Relaxed surfaces of SbCuTe2 (Pnma)

Miller indices refer to the conventional cell with roughly a = 6.8 Å, b = 4.2 Å, c = 15.8 Å. A slab's termination, or an adsorbate's site, needn't be the most stable one. Unless it was free, the lattice is the bulk crystal's, which may come from another functional.

A (001) slab (4 Cu, 4 Sb and 8 Te atoms), relaxed in r2SCAN+rVV10:
16
Lattice="4.2589 0 0 0 6.8081 0 0 0 27.6834" pbc="T T F"
Te 3.194 4.166 7.112
Te 1.065 0.721 7.865
Cu 3.194 1.936 8.29
Sb 1.065 4.933 8.919
Sb 3.194 1.83 10.831
Te 3.194 5.899 11.42
Cu 1.065 5.161 12.622
Te 1.065 2.628 12.671
Te 1.065 6.033 15.013
Cu 1.065 1.757 15.062
Te 3.194 2.495 16.264
Sb 3.194 5.235 16.853
Sb 1.065 1.529 18.764
Cu 3.194 5.34 19.393
Te 1.065 4.125 19.818
Te 3.194 0.762 20.571

A (015) slab (20 Cu, 20 Sb and 40 Te atoms), relaxed in r2SCAN+rVV10:
80
Lattice="6.8081 0 0 0 26.5028 0 0 0 25.6359" pbc="T T F"
Te 2.581 10.241 7.029
Te 0.823 23.492 7.029
Te 5.975 7.658 7.562
Te 4.237 20.909 7.562
Te 2.484 3.073 7.733
Te 0.92 16.325 7.733
Sb 1.887 0.366 7.943
Sb 1.517 13.617 7.943
Sb 5.14 10.374 8.036
Sb 5.072 23.625 8.036
Te 5.902 0.508 8.178
Cu 1.528 8.296 8.187
Te 4.31 13.76 8.178
Cu 1.876 21.548 8.187
Cu 4.771 2.687 8.601
Cu 5.441 15.938 8.601
Te 2.593 6.647 9.739
Te 0.811 19.898 9.739
Cu 1.826 4.184 9.891
Cu 1.579 17.435 9.891
Te 6.082 4.244 10.031
Te 4.13 17.496 10.031
Sb 1.515 10.01 10.243
Sb 1.89 23.261 10.243
Sb 5.34 7.002 10.308
Sb 4.872 20.254 10.308
Cu 5.023 12.851 10.447
Cu 5.189 26.103 10.447
Te 0.76 12.836 10.637
Te 2.644 26.088 10.637
Te 4.28 10.401 10.865
Te 5.932 23.652 10.865
Te 2.532 3.366 12.206
Te 0.872 16.618 12.206
Te 5.957 0.888 12.558
Cu 1.687 0.982 12.559
Te 4.255 14.14 12.558
Cu 1.717 14.233 12.559
Sb 1.545 6.557 12.772
Sb 1.859 19.808 12.772
Sb 5.263 3.709 12.864
Sb 4.949 16.961 12.864
Cu 5.121 9.285 13.077
Te 0.851 9.378 13.078
Cu 5.091 22.536 13.077
Te 2.553 22.629 13.078
Te 4.276 6.9 13.43
Te 5.936 20.151 13.43
Te 0.876 13.117 14.771
Te 2.528 26.368 14.771
Te 4.164 10.681 14.998
Te 6.048 23.932 14.998
Cu 1.619 10.666 15.188
Cu 1.785 23.918 15.188
Sb 1.468 3.264 15.328
Sb 1.936 16.515 15.328
Sb 5.294 0.256 15.393
Sb 4.919 13.508 15.393
Te 0.726 6.022 15.605
Te 2.678 19.273 15.605
Cu 4.983 6.083 15.745
Cu 5.23 19.334 15.745
Te 4.215 3.619 15.897
Te 5.997 16.871 15.897
Cu 2.037 7.579 17.035
Cu 1.367 20.83 17.035
Cu 5.28 1.97 17.449
Cu 4.932 15.221 17.449
Te 0.906 9.758 17.458
Te 2.498 23.009 17.458
Sb 1.736 13.144 17.6
Sb 1.668 26.395 17.6
Sb 4.921 9.9 17.693
Sb 5.291 23.151 17.693
Te 4.324 7.193 17.903
Te 5.888 20.444 17.903
Te 0.833 2.609 18.074
Te 2.571 15.86 18.074
Te 4.227 0.025 18.607
Te 5.985 13.277 18.607
